Relaxed surfaces of SrCaO4 (C2/m)

Miller indices refer to the conventional cell with roughly a = 7.3 Å, b = 3.5 Å, c = 6.9 Å, beta = 118.2°. A slab's termination, or an adsorbate's site, needn't be the most stable one. Unless it was free, the lattice is the bulk crystal's, which may come from another functional.

A (100) slab (5 Ca, 20 O and 5 Sr atoms), relaxed in r2SCAN with the first 10 atoms held:
30
Lattice="3.3949 0 0 0 6.8386 0 0 0 30.3618" pbc="T T F"
O 1.697 1.64 12.538
O 1.697 5.271 12.611
O 0 3.508 14.401
O 0 0.301 14.474
Ca 1.697 1.848 15.181
Sr 1.697 5.268 15.181
O 0 3.396 15.888
O 0 0.189 15.961
O 1.697 2.057 17.824
O 1.697 5.264 17.751
O 0 6.827 7.714
O 0 3.588 7.751
Sr 1.697 1.763 8.517
Ca 1.697 5.2 8.559
O 0 6.789 9.218
O 0 3.582 9.253
O 1.697 1.771 11.053
O 1.697 5.385 11.126
Ca 0 0.098 11.808
Sr 0 3.514 11.837
Sr 0 0.183 18.525
Ca 0 3.599 18.554
O 1.697 5.15 19.236
O 1.697 1.926 19.308
O 0 0.115 21.109
O 0 3.747 21.144
Sr 1.697 1.934 21.845
Ca 1.697 5.335 21.803
O 0 0.109 22.61
O 0 3.709 22.648
